Relaxed structures from a DFT study of Pd at the coincidence interface of Mo(001) with TiN(001)

They can include metastable forms and reference structures, such as a clean host or a free molecule. Learned potentials proposed many of the starting structures, and made any amorphous part.

A periodic cell (127 Mo and 1 Pd atoms), relaxed in r2SCAN:
128
Lattice="12.6031 0 0 0 12.6031 0 0 0 12.6031" pbc="T T T"
Mo 3.103 0.001 -0.001
Mo 6.301 0.001 0
Mo 9.5 0 0
Pd 12.601 0.001 -0.001
Mo 0 3.104 -0.001
Mo 6.301 3.15 -0.001
Mo 9.451 3.152 0
Mo 0 6.302 0
Mo 3.15 6.303 -0.001
Mo 6.301 6.302 0
Mo 9.452 6.302 0
Mo -0.001 9.5 0
Mo 3.151 9.453 -0.001
Mo 6.301 9.454 0
Mo 9.451 9.452 0.001
Mo 1.603 1.603 1.603
Mo 4.727 1.575 1.573
Mo 7.874 1.574 1.574
Mo 10.999 1.605 1.603
Mo 1.574 4.729 1.573
Mo 4.725 4.726 1.574
Mo 7.878 4.726 1.573
Mo 11.03 4.729 1.573
Mo 1.574 7.875 1.573
Mo 4.725 7.879 1.574
Mo 7.878 7.878 1.574
Mo 11.029 7.875 1.574
Mo 1.604 11.001 1.603
Mo 4.728 11.031 1.573
Mo 7.874 11.029 1.573
Mo 10.998 10.998 1.604
Mo -0.001 0.001 3.101
Mo 6.301 0.001 3.148
Mo 6.301 3.151 3.15
Mo 0 6.302 3.149
Mo 3.15 6.302 3.15
Mo 3.152 0 3.152
Mo 9.451 0.001 3.152
Mo 0.001 3.152 3.151
Mo 3.157 3.157 3.156
Mo 9.447 3.158 3.158
Mo 6.301 6.302 3.154
Mo 9.453 6.302 3.151
Mo 3.157 9.447 3.156
Mo 9.446 9.448 3.157
Mo 0 9.452 3.151
Mo 6.301 9.453 3.15
Mo 1.573 1.575 4.727
Mo 4.725 1.575 4.725
Mo 7.878 1.575 4.725
Mo 11.03 1.575 4.728
Mo 1.574 4.726 4.724
Mo 4.726 4.727 4.725
Mo 7.878 4.726 4.725
Mo 11.029 4.726 4.725
Mo 1.574 7.879 4.724
Mo 4.725 7.878 4.725
Mo 7.877 7.878 4.725
Mo 11.029 7.878 4.724
Mo 1.573 11.03 4.728
Mo 4.724 11.03 4.724
Mo 7.878 11.03 4.725
Mo 11.029 11.03 4.728
Mo 0 0.001 6.301
Mo 3.149 0.001 6.302
Mo 6.301 0.001 6.301
Mo 9.454 0.001 6.301
Mo 0 3.15 6.301
Mo 3.15 3.151 6.301
Mo 6.301 3.156 6.301
Mo 9.452 3.151 6.302
Mo -0.001 6.302 6.301
Mo 3.155 6.302 6.301
Mo 6.301 6.302 6.301
Mo 9.447 6.302 6.301
Mo 6.302 9.448 6.301
Mo -0.001 9.454 6.301
Mo 3.15 9.453 6.301
Mo 9.452 9.453 6.301
Mo 1.573 1.575 7.874
Mo 4.725 1.575 7.878
Mo 7.878 1.575 7.878
Mo 11.029 1.574 7.874
Mo 1.573 4.726 7.878
Mo 4.726 4.726 7.877
Mo 7.878 4.726 7.877
Mo 11.029 4.725 7.878
Mo 1.573 7.878 7.878
Mo 4.725 7.878 7.877
Mo 7.877 7.877 7.877
Mo 11.028 7.878 7.878
Mo 1.573 11.03 7.875
Mo 4.724 11.03 7.878
Mo 7.878 11.029 7.878
Mo 11.029 11.029 7.875
Mo 3.156 3.156 9.445
Mo 9.445 3.157 9.446
Mo 6.301 6.302 9.449
Mo 3.156 9.447 9.445
Mo 9.445 9.447 9.446
Mo 0 0.001 9.501
Mo 3.152 0.001 9.451
Mo 6.301 0.001 9.454
Mo 9.45 0.001 9.45
Mo -0.001 3.152 9.452
Mo 6.301 3.151 9.452
Mo -0.001 6.302 9.453
Mo 3.15 6.302 9.452
Mo 9.452 6.302 9.453
Mo 6.301 9.453 9.453
Mo 12.602 9.452 9.452
Mo 1.604 1.605 10.999
Mo 4.729 1.575 11.029
Mo 7.875 1.574 11.03
Mo 10.999 1.603 10.999
Mo 1.574 4.729 11.029
Mo 4.724 4.726 11.029
Mo 7.878 4.726 11.028
Mo 11.029 4.729 11.029
Mo 1.573 7.875 11.029
Mo 4.724 7.878 11.029
Mo 7.878 7.878 11.028
Mo 11.029 7.875 11.029
Mo 1.603 10.999 11
Mo 4.728 11.03 11.028
Mo 7.875 11.029 11.029
Mo 11 11 10.999
Mo 3.152 3.153 12.602

A periodic cell (128 Mo and 1 Pd atoms), relaxed in r2SCAN:
129
Lattice="12.6031 0 0 0 12.6031 0 0 0 12.6031" pbc="T T T"
Mo 6.306 3.047 0.003
Mo 0.022 3.138 0.002
Mo 9.488 3.113 0.002
Mo 3.17 3.158 0.004
Mo 0.012 6.29 0.002
Mo 3.053 6.285 0.004
Mo 9.553 6.296 0.002
Mo 5.445 7.159 0.004
Mo 0.003 9.442 0.002
Mo 3.166 9.437 0.002
Mo 9.442 9.434 0.002
Mo 6.315 9.55 0.001
Mo 0.011 12.59 0.002
Mo 3.16 12.598 0.003
Mo 6.311 12.589 0.002
Mo 9.463 12.58 0.001
Mo 7.9 1.53 1.583
Mo 11.053 1.549 1.57
Mo 1.597 1.571 1.575
Mo 4.743 1.576 1.574
Mo 1.575 4.705 1.589
Mo 4.734 4.738 1.59
Mo 11.072 4.702 1.582
Mo 1.546 7.883 1.599
Mo 7.864 7.869 1.59
Mo 11.027 7.86 1.574
Mo 1.576 11.029 1.57
Mo 7.899 11.028 1.588
Mo 11.033 11.005 1.576
Mo 4.721 11.057 1.597
Mo 8.059 4.546 1.881
Mo 4.551 8.054 1.947
Mo 3.157 0.017 3.159
Mo 6.312 0.001 3.158
Mo 0.031 3.133 3.156
Mo 3.175 3.15 3.151
Mo 6.315 3.118 3.185
Mo 9.529 3.075 3.215
Mo 0.001 6.29 3.157
Mo 3.105 6.267 3.204
Mo 6.311 6.295 3.166
Mo 9.487 6.286 3.184
Mo 9.454 9.427 3.15
Mo 12.585 9.445 3.158
Mo 3.071 9.532 3.233
Mo 6.337 9.498 3.201
Mo 0.011 12.591 3.151
Mo 9.469 12.572 3.155
Mo 7.892 1.548 4.741
Mo 11.054 1.549 4.731
Mo 1.59 1.569 4.728
Mo 4.736 1.572 4.728
Mo 1.585 4.708 4.734
Mo 4.743 4.721 4.737
Mo 11.054 4.711 4.741
Mo 1.562 7.871 4.747
Mo 7.882 7.86 4.736
Mo 11.031 7.867 4.727
Mo 1.561 11.041 4.739
Mo 4.733 11.042 4.747
Mo 7.895 11.018 4.733
Mo 11.033 11.014 4.728
Mo 7.892 4.71 4.784
Mo 4.728 7.875 4.789
Mo 3.158 0.009 6.304
Mo 0.027 3.135 6.303
Mo 3.166 3.146 6.304
Mo 6.313 3.136 6.304
Mo 9.478 3.124 6.302
Mo 0.007 6.288 6.303
Mo 3.149 6.29 6.305
Mo 6.309 6.293 6.304
Mo 9.466 6.288 6.303
Mo 9.457 9.435 6.303
Mo 12.592 9.444 6.304
Mo 3.142 9.46 6.305
Mo 6.313 9.454 6.304
Mo 0.008 12.594 6.304
Mo 6.314 12.596 6.304
Mo 9.466 12.576 6.303
Mo 7.893 4.71 7.824
Mo 4.729 7.873 7.819
Mo 7.892 1.547 7.865
Mo 11.053 1.548 7.875
Mo 1.59 1.568 7.878
Mo 4.735 1.571 7.88
Mo 1.585 4.707 7.874
Mo 4.743 4.72 7.871
Mo 11.054 4.709 7.863
Mo 1.563 7.87 7.861
Mo 7.882 7.859 7.87
Mo 11.031 7.866 7.88
Mo 1.561 11.04 7.869
Mo 4.731 11.041 7.862
Mo 7.894 11.017 7.873
Mo 11.033 11.013 7.879
Mo 6.314 3.114 9.423
Mo 9.529 3.072 9.389
Mo -0.001 6.291 9.449
Mo 3.103 6.266 9.406
Mo 6.308 6.29 9.444
Mo 9.486 6.287 9.421
Mo 12.584 9.446 9.449
Mo 3.071 9.531 9.378
Mo 6.335 9.497 9.405
Mo 6.311 12.601 9.449
Mo 3.156 0.018 9.45
Mo 0.03 3.134 9.451
Mo 3.173 3.149 9.458
Mo 9.453 9.427 9.457
Mo 0.011 12.592 9.456
Mo 9.469 12.571 9.451
Mo 8.062 4.539 10.723
Mo 4.549 8.051 10.664
Mo 7.899 1.53 11.024
Mo 11.053 1.548 11.035
Mo 1.597 1.569 11.03
Mo 4.742 1.575 11.033
Mo 1.574 4.704 11.02
Mo 4.732 4.738 11.018
Mo 11.073 4.702 11.022
Mo 1.546 7.883 11.01
Mo 7.863 7.87 11.015
Mo 11.027 7.858 11.033
Mo 1.574 11.027 11.039
Mo 7.898 11.028 11.019
Mo 11.032 11.005 11.031
Mo 4.717 11.056 11.009
Pd 7.04 5.56 12.599

A periodic cell (73 Mo, 36 N, 1 Pd and 36 Ti atoms), relaxed in r2SCAN with the first 26 atoms held:
146
Lattice="6.3013 6.3013 0 -6.3013 6.3013 0 -0.3913 -0.3913 23.6406" pbc="T T T"
Ti 0.128 2.231 19.224
N -2.032 6.373 19.151
Ti 2.118 4.221 19.257
N -4.114 4.291 19.339
Ti 0.077 6.375 19.267
Ti -2.03 8.482 19.267
Ti 2.101 8.51 19.252
Ti 0.106 10.506 19.252
Ti -2.035 4.213 19.351
N 0.045 4.298 19.352
N 4.235 4.281 19.358
N 2.178 6.338 19.358
Ti -4.191 6.37 19.351
Ti 4.269 6.372 19.354
N 0.043 8.448 19.354
N -4.107 8.45 19.352
N 0.029 0.049 19.465
N -2.054 2.132 19.465
Mo -3.588 4.816 21.495
Mo -0.289 4.812 21.5
Mo 2.977 5.08 21.509
Mo -3.592 8.115 21.5
Mo -0.277 8.128 21.508
Mo -0.518 1.585 21.584
Mo 3.044 7.966 21.555
Mo -0.438 11.449 21.555
Mo 0.067 2.171 0.995
Mo -3.088 5.317 0.986
Mo 0.054 5.32 0.976
Mo 3.194 5.297 0.987
Mo -3.083 8.459 0.979
Mo 0.048 8.453 0.981
Mo 3.191 8.469 0.999
Mo 0.064 11.597 0.999
Mo -1.521 3.743 2.535
Mo 1.633 3.736 2.527
Mo -4.662 6.884 2.534
Mo -1.518 6.886 2.513
Mo 1.624 6.883 2.531
Mo -1.521 10.029 2.531
Mo 1.63 10.034 2.54
Mo 4.78 6.884 2.582
Mo 0.057 2.162 4.125
Mo -3.095 5.31 4.148
Mo 0.055 5.32 4.137
Mo 3.204 5.307 4.148
Mo -3.087 8.46 4.139
Mo 3.197 8.461 4.146
Mo 0.056 11.601 4.146
Mo 0.054 8.46 4.161
Mo -1.529 3.743 5.682
Mo 1.64 3.744 5.681
Mo -4.664 6.876 5.681
Mo -1.518 6.888 5.707
Mo 1.63 6.886 5.71
Mo 4.769 6.874 5.698
Mo -1.518 10.036 5.711
Mo 1.628 10.033 5.713
Mo 0.056 2.16 7.198
Mo -3.094 5.31 7.301
Mo 3.206 5.307 7.298
Mo 0.056 5.354 7.295
Mo -3.051 8.461 7.294
Mo 0.054 8.459 7.322
Mo 3.163 8.461 7.293
Mo 0.056 11.568 7.294
Mo -1.398 3.616 8.747
Mo 1.513 3.616 8.748
Mo -4.79 7.006 8.747
Mo 4.903 7.006 8.752
Mo -1.603 6.803 8.88
Mo 1.715 6.801 8.878
Mo -1.604 10.121 8.881
Mo 1.717 10.118 8.876
Pd 0.057 8.462 10.206
Mo 0.056 2.156 10.568
Mo 0.061 5.68 10.628
Mo -2.727 8.464 10.624
Mo 2.834 8.459 10.631
Mo 0.058 11.239 10.63
Mo -2.177 4.387 10.998
Mo 2.289 4.394 11
Mo -4.018 6.229 10.999
Mo 4.131 6.233 11.007
Ti 0.059 8.464 12.729
N 0.058 6.338 12.798
N -2.066 8.462 12.796
N 2.182 8.46 12.812
N 0.056 10.587 12.813
N 0.055 2.158 12.891
Ti 0.056 0.112 12.973
Ti -1.992 2.16 12.973
Ti 2.105 2.163 12.976
Ti -4.202 4.203 13
Ti 0.06 4.207 12.974
N -2.045 4.263 13.018
N 2.16 4.263 13.027
N -4.143 6.36 13.019
Ti -1.985 6.419 12.986
Ti 2.102 6.418 12.999
N 4.258 6.361 13.033
Ti -1.987 10.507 12.997
Ti -2.041 4.256 15.043
Ti -4.149 6.362 15.043
N -2.045 6.36 15.037
Ti 0.06 6.377 15.033
Ti -2.026 8.466 15.033
N 0.059 8.463 14.996
N -2.052 2.16 15.085
Ti 0.057 2.161 15.122
N -4.141 4.264 15.067
N 0.056 4.27 15.073
Ti 2.156 4.259 15.062
N 4.259 4.264 15.067
N -6.244 6.354 15.086
N 2.161 6.363 15.068
Ti 4.262 6.365 15.063
N -4.134 8.46 15.072
Ti 2.142 8.463 15.058
Ti 0.057 10.547 15.058
Ti 0.041 0.057 17.247
Ti -2.047 2.143 17.247
N 0.056 2.161 17.19
N -2.045 4.25 17.204
Ti -4.126 4.279 17.181
Ti 0.039 4.282 17.198
N 2.159 4.263 17.182
Ti 4.259 4.289 17.201
N -4.155 6.361 17.205
Ti -2.05 6.354 17.185
N 0.065 6.364 17.174
Ti 2.184 6.363 17.2
N 4.262 6.366 17.224
Ti -4.124 8.443 17.197
N -2.041 8.47 17.174
Ti 0.046 8.451 17.178
N 2.159 8.463 17.177
N 0.059 10.563 17.177
Mo -1.912 6.493 22.948
Mo 1.241 3.344 22.994
Mo -1.909 3.367 23.031
Mo -5.039 6.496 23.03
Mo 1.221 6.498 22.991
Mo -1.906 9.627 22.991
Mo 1.231 9.635 23.001
Mo 4.384 6.488 23.179

A periodic cell (73 Mo, 36 N, 1 Pd and 36 Ti atoms), relaxed in r2SCAN with the first 26 atoms held:
146
Lattice="6.3013 6.3013 0 -6.3013 6.3013 0 -0.3913 -0.3913 23.6406" pbc="T T T"
Ti 0.128 2.231 19.224
N -2.032 6.373 19.151
Ti 2.118 4.221 19.257
N -4.114 4.291 19.339
Ti 0.077 6.375 19.267
Ti -2.03 8.482 19.267
Ti 2.101 8.51 19.252
Ti 0.106 10.506 19.252
Ti -2.035 4.213 19.351
N 0.045 4.298 19.352
N 4.235 4.281 19.358
N 2.178 6.338 19.358
Ti -4.191 6.37 19.351
Ti 4.269 6.372 19.354
N 0.043 8.448 19.354
N -4.107 8.45 19.352
N 0.029 0.049 19.465
N -2.054 2.132 19.465
Mo -3.588 4.816 21.495
Mo -0.289 4.812 21.5
Mo 2.977 5.08 21.509
Mo -3.592 8.115 21.5
Mo -0.277 8.128 21.508
Mo -0.518 1.585 21.584
Mo 3.044 7.966 21.555
Mo -0.438 11.449 21.555
Mo 0.068 2.149 0.989
Mo -3.088 5.297 0.975
Mo 0.055 5.301 0.972
Mo 3.194 5.276 0.976
Mo -3.082 8.436 0.972
Mo 0.047 8.43 0.972
Mo 3.19 8.446 0.994
Mo 0.064 11.574 0.991
Mo -1.522 3.713 2.526
Mo 1.634 3.705 2.518
Mo -4.663 6.851 2.524
Mo -1.519 6.855 2.507
Mo 1.624 6.852 2.525
Mo -1.521 9.997 2.523
Mo 1.628 10.002 2.531
Mo 4.78 6.851 2.572
Mo 0.057 2.121 4.107
Mo -3.096 5.269 4.125
Mo 0.055 5.276 4.137
Mo 3.205 5.266 4.125
Mo -3.086 8.419 4.127
Mo 0.054 8.417 4.136
Mo 3.196 8.42 4.136
Mo 0.056 11.56 4.131
Mo -1.528 3.694 5.667
Mo 1.638 3.696 5.665
Mo -4.667 6.829 5.662
Mo -1.523 6.831 5.696
Mo 1.633 6.83 5.699
Mo 4.772 6.827 5.677
Mo -1.52 9.988 5.691
Mo 1.629 9.986 5.694
Mo 0.056 2.101 7.173
Mo 3.208 5.249 7.276
Mo -3.098 5.251 7.279
Mo 0.055 5.284 7.286
Mo -3.05 8.4 7.273
Mo 0.053 8.39 7.268
Mo 3.161 8.399 7.273
Mo 0.055 11.503 7.269
Mo -1.436 3.523 8.726
Mo 1.549 3.521 8.728
Mo -4.811 6.936 8.73
Mo 4.923 6.937 8.735
Mo -1.672 6.711 8.866
Mo 1.782 6.708 8.863
Mo -1.564 10.027 8.873
Mo 1.675 10.024 8.87
Mo 0.057 8.226 10.021
Pd 0.056 5.237 10.338
Mo 0.055 2.085 10.521
Mo 2.778 8.445 10.67
Mo -2.663 8.45 10.67
Mo 0.06 11.086 10.699
Mo -2.349 4.364 10.948
Mo 2.463 4.371 10.95
Mo -4.077 6.223 11.007
Mo 4.192 6.225 11.014
Ti 0.061 8.505 12.695
N -2.062 8.471 12.844
N 0.056 2.192 12.868
Ti 0.062 4.294 12.937
N 2.18 8.469 12.858
N 0.058 10.589 12.867
Ti 0.057 0.131 12.992
Ti -1.98 2.182 12.982
Ti 2.094 2.185 12.985
Ti -4.182 4.213 13.017
N -2.037 4.29 12.977
N 2.155 4.291 12.987
N -4.15 6.378 13.023
Ti -1.943 6.421 12.97
N 0.06 6.413 12.998
Ti 2.065 6.421 12.979
N 4.267 6.379 13.036
Ti -2.004 10.518 13.015
Ti -2.031 4.276 15.028
Ti 2.147 4.278 15.047
Ti -4.151 6.378 15.044
N -2.044 6.375 15.036
Ti -2.021 8.472 15.04
N 0.06 8.484 15.033
N 0.059 0.069 15.093
N -2.05 2.178 15.082
Ti 0.058 2.18 15.114
N 2.168 2.176 15.069
N -4.135 4.275 15.075
N 0.057 4.284 15.052
N 4.255 4.275 15.076
Ti 0.062 6.4 15.094
N 2.163 6.377 15.066
Ti 4.266 6.381 15.064
Ti 2.138 8.471 15.066
Ti 0.059 10.559 15.076
Ti 0.04 0.065 17.244
Ti -2.046 2.152 17.24
N 0.057 2.169 17.187
Ti -4.122 4.287 17.185
N -2.043 4.257 17.203
Ti 0.038 4.286 17.199
N 2.158 4.27 17.181
Ti 4.257 4.297 17.201
N -4.155 6.369 17.208
Ti -2.054 6.36 17.191
N 0.065 6.373 17.201
Ti 2.189 6.368 17.208
N 4.263 6.374 17.227
Ti -4.124 8.454 17.19
N -2.042 8.477 17.181
Ti 0.046 8.459 17.201
N 2.161 8.47 17.183
N 0.059 10.572 17.183
Mo -1.912 6.481 22.945
Mo 1.239 3.333 22.989
Mo -1.908 3.358 23.027
Mo -5.037 6.484 23.025
Mo 1.221 6.486 22.986
Mo -1.907 9.616 22.986
Mo 1.233 9.623 22.997
Mo 4.383 6.477 23.176

A periodic cell (73 Mo, 36 N, 1 Pd and 36 Ti atoms), relaxed in r2SCAN with the first 26 atoms held:
146
Lattice="6.3013 6.3013 0 -6.3013 6.3013 0 -0.3913 -0.3913 23.6406" pbc="T T T"
Ti 0.128 2.231 19.224
N -2.032 6.373 19.151
Ti 2.118 4.221 19.257
N -4.114 4.291 19.339
Ti 0.077 6.375 19.267
Ti -2.03 8.482 19.267
Ti 2.101 8.51 19.252
Ti 0.106 10.506 19.252
Ti -2.035 4.213 19.351
N 0.045 4.298 19.352
N 4.235 4.281 19.358
N 2.178 6.338 19.358
Ti -4.191 6.37 19.351
Ti 4.269 6.372 19.354
N 0.043 8.448 19.354
N -4.107 8.45 19.352
N 0.029 0.049 19.465
N -2.054 2.132 19.465
Mo -3.588 4.816 21.495
Mo -0.289 4.812 21.5
Mo 2.977 5.08 21.509
Mo -3.592 8.115 21.5
Mo -0.277 8.128 21.508
Mo -0.518 1.585 21.584
Mo 3.044 7.966 21.555
Mo -0.438 11.449 21.555
Mo 0.091 2.171 0.987
Mo -3.065 5.319 0.975
Mo 0.077 5.321 0.971
Mo 3.216 5.296 0.977
Mo -3.059 8.458 0.971
Mo 0.072 8.453 0.973
Mo 3.213 8.469 0.996
Mo 0.087 11.597 0.993
Mo -1.488 3.745 2.526
Mo 1.666 3.736 2.516
Mo -4.629 6.884 2.524
Mo -1.485 6.887 2.506
Mo 1.657 6.884 2.525
Mo -1.487 10.029 2.523
Mo 1.663 10.036 2.534
Mo 4.814 6.883 2.573
Mo 0.1 2.162 4.106
Mo -3.052 5.312 4.125
Mo 0.098 5.32 4.126
Mo 3.248 5.307 4.125
Mo -3.043 8.461 4.124
Mo 0.099 8.46 4.137
Mo 3.242 8.462 4.146
Mo 0.1 11.602 4.135
Mo -1.478 3.742 5.667
Mo 1.689 3.742 5.661
Mo -4.614 6.88 5.662
Mo -1.469 6.886 5.688
Mo 1.689 6.883 5.699
Mo 4.82 6.876 5.683
Mo -1.469 10.037 5.69
Mo 1.687 10.038 5.703
Mo 0.117 2.161 7.171
Mo -3.031 5.316 7.28
Mo 3.268 5.305 7.276
Mo 0.119 5.356 7.273
Mo -2.982 8.462 7.269
Mo 0.124 8.46 7.268
Mo 3.235 8.461 7.284
Mo 0.119 11.568 7.273
Mo 1.582 3.595 8.731
Mo -1.302 3.653 8.727
Mo -4.718 7.029 8.729
Mo 5.001 6.968 8.73
Mo 1.81 6.729 8.864
Mo -1.502 6.846 8.876
Mo -1.508 10.082 8.873
Mo 1.816 10.196 8.865
Mo 0.305 8.464 10.017
Pd 3.283 8.459 10.329
Mo 0.124 2.154 10.523
Mo 0.077 5.742 10.67
Mo -2.577 8.468 10.69
Mo 0.068 11.182 10.675
Mo -2.157 4.562 10.944
Mo 2.295 4.331 11.008
Mo 4.15 6.061 10.957
Mo -4.01 6.293 11.007
Ti 0.019 8.465 12.691
N 0.049 6.343 12.842
N -2.068 8.463 12.85
Ti -2.082 2.162 12.928
N 0.019 2.159 12.87
N 0.047 10.583 12.859
Ti 0.034 0.125 12.982
Ti 2.087 2.163 12.995
Ti -4.204 4.165 12.98
Ti 0.036 4.196 12.983
N -2.073 4.257 12.975
N 2.141 4.256 13.032
N -4.161 6.369 13.023
Ti -1.995 6.402 13.002
N 4.23 6.368 12.991
Ti 2.099 6.458 12.982
N 2.11 8.459 13.019
Ti -1.997 10.526 13.016
Ti -2.061 4.248 15.025
Ti -4.164 6.366 15.044
N -2.056 6.355 15.046
Ti 0.051 6.382 15.041
Ti 4.243 6.375 15.046
N 0.038 8.464 15.035
N 0.04 0.053 15.083
N -2.066 2.161 15.065
Ti 0.039 2.162 15.114
N 2.15 2.159 15.079
N -4.156 4.265 15.065
N 0.038 4.271 15.07
Ti 2.137 4.255 15.063
N 4.247 4.271 15.076
N 2.146 6.362 15.066
Ti -2.039 8.466 15.05
Ti 2.119 8.465 15.115
Ti 0.05 10.543 15.065
Ti 0.031 0.059 17.239
N 0.047 2.161 17.187
N -2.052 4.249 17.202
Ti -4.131 4.283 17.189
Ti 0.029 4.28 17.191
N 2.15 4.263 17.186
Ti 4.251 4.291 17.201
N -4.164 6.361 17.209
Ti -2.06 6.352 17.186
N 0.058 6.363 17.18
Ti 2.179 6.362 17.206
N 4.255 6.368 17.222
Ti -4.131 8.442 17.195
N -2.049 8.47 17.18
Ti 0.036 8.451 17.201
N 2.151 8.463 17.204
N 0.051 10.565 17.183
Ti -2.052 2.144 17.25
Mo -1.901 6.493 22.946
Mo 1.254 3.347 22.989
Mo -1.898 3.368 23.027
Mo -5.028 6.497 23.024
Mo 1.232 6.499 22.988
Mo -1.894 9.628 22.988
Mo 1.244 9.636 23
Mo 4.393 6.488 23.176

A periodic cell (73 Mo, 36 N, 1 Pd and 36 Ti atoms), relaxed in r2SCAN with the first 26 atoms held:
146
Lattice="6.3013 6.3013 0 -6.3013 6.3013 0 -0.3913 -0.3913 23.6406" pbc="T T T"
Ti 0.128 2.231 19.224
N -2.032 6.373 19.151
Ti 2.118 4.221 19.257
N -4.114 4.291 19.339
Ti 0.077 6.375 19.267
Ti -2.03 8.482 19.267
Ti 2.101 8.51 19.252
Ti 0.106 10.506 19.252
Ti -2.035 4.213 19.351
N 0.045 4.298 19.352
N 4.235 4.281 19.358
N 2.178 6.338 19.358
Ti -4.191 6.37 19.351
Ti 4.269 6.372 19.354
N 0.043 8.448 19.354
N -4.107 8.45 19.352
N 0.029 0.049 19.465
N -2.054 2.132 19.465
Mo -3.588 4.816 21.495
Mo -0.289 4.812 21.5
Mo 2.977 5.08 21.509
Mo -3.592 8.115 21.5
Mo -0.277 8.128 21.508
Mo -0.518 1.585 21.584
Mo 3.044 7.966 21.555
Mo -0.438 11.449 21.555
Mo 0.063 2.166 0.988
Mo -3.093 5.312 0.98
Mo 0.049 5.319 0.974
Mo 3.19 5.293 0.973
Mo 0.043 8.448 0.974
Mo -3.085 8.454 0.975
Mo 3.185 8.464 0.995
Mo 0.06 11.59 0.994
Mo -1.529 3.738 2.524
Mo 1.626 3.729 2.521
Mo -4.668 6.875 2.525
Mo -1.526 6.878 2.512
Mo 1.617 6.877 2.523
Mo -1.527 10.02 2.522
Mo 1.623 10.026 2.538
Mo 4.772 6.876 2.588
Mo 0.048 2.152 4.11
Mo -3.103 5.301 4.139
Mo 0.046 5.308 4.132
Mo 3.197 5.299 4.121
Mo -3.097 8.45 4.133
Mo 0.044 8.449 4.144
Mo 3.191 8.447 4.137
Mo 0.043 11.596 4.137
Mo 1.628 3.733 5.65
Mo -1.536 3.729 5.667
Mo -4.677 6.868 5.666
Mo -1.537 6.867 5.705
Mo 1.621 6.867 5.693
Mo 4.766 6.868 5.71
Mo -1.537 10.025 5.693
Mo 1.623 10.027 5.694
Mo 0.07 2.174 7.161
Mo 3.17 5.27 7.241
Mo -3.118 5.287 7.316
Mo 0.03 5.324 7.306
Mo -3.081 8.434 7.304
Mo 0.035 8.439 7.275
Mo 3.141 8.44 7.276
Mo 0.037 11.545 7.276
Mo -1.429 3.543 8.741
Mo -4.862 6.975 8.739
Pd 4.863 6.964 8.739
Mo 1.507 3.609 8.75
Mo -1.637 6.769 8.881
Mo 1.756 6.779 8.88
Mo 1.696 10.1 8.874
Mo -1.626 10.159 8.88
Mo 0.027 8.431 9.965
Mo 0.166 2.268 10.608
Mo 0.055 5.621 10.585
Mo -2.792 8.457 10.578
Mo 2.795 8.437 10.665
Mo 0.033 11.201 10.661
Mo -2.183 4.372 10.995
Mo 2.324 4.43 11.013
Mo -4.032 6.219 10.995
Mo 4.144 6.249 11.047
Ti 0.068 8.471 12.531
N 0.061 6.353 12.82
N -2.051 8.465 12.817
N 2.168 8.465 12.841
N 0.061 10.571 12.841
N 0.065 2.168 12.906
Ti 0.067 0.124 12.985
Ti -1.979 2.171 12.986
Ti 2.112 2.171 12.967
Ti -4.198 4.206 13.007
Ti 0.068 4.214 12.967
N -2.042 4.269 13.016
N 2.168 4.27 13.039
N -4.136 6.362 13.016
Ti -1.976 6.428 12.977
Ti 2.101 6.42 12.998
N 4.26 6.363 13.041
Ti -1.984 10.505 12.996
Ti -2.035 4.261 15.044
Ti -4.143 6.368 15.044
N -2.041 6.364 15.034
Ti -2.013 8.466 15.05
N 0.061 8.466 15.031
N -2.05 2.165 15.089
Ti 0.065 2.168 15.115
N -4.137 4.267 15.07
N 0.061 4.278 15.073
Ti 2.159 4.262 15.073
N 4.263 4.267 15.07
N -6.239 6.355 15.089
Ti 0.061 6.391 15.05
N 2.164 6.366 15.071
Ti 4.267 6.37 15.064
N -4.127 8.465 15.073
Ti 2.133 8.466 15.065
Ti 0.06 10.537 15.065
Ti 0.043 0.059 17.244
Ti -2.044 2.146 17.244
N 0.058 2.162 17.188
Ti -4.124 4.281 17.179
N -2.043 4.252 17.206
Ti 0.039 4.284 17.2
N 2.161 4.264 17.184
Ti 4.263 4.291 17.202
N -4.153 6.363 17.206
Ti -2.048 6.357 17.184
N 0.067 6.366 17.18
Ti 2.186 6.366 17.201
N 4.264 6.368 17.225
Ti -4.122 8.444 17.2
N -2.039 8.472 17.18
Ti 0.047 8.451 17.199
N 2.161 8.465 17.182
N 0.061 10.565 17.182
Mo -1.915 6.49 22.945
Mo 1.238 3.342 22.99
Mo -1.912 3.365 23.025
Mo -5.04 6.493 23.025
Mo 1.219 6.495 22.987
Mo -1.91 9.625 22.986
Mo 1.23 9.635 23.001
Mo 4.382 6.486 23.181
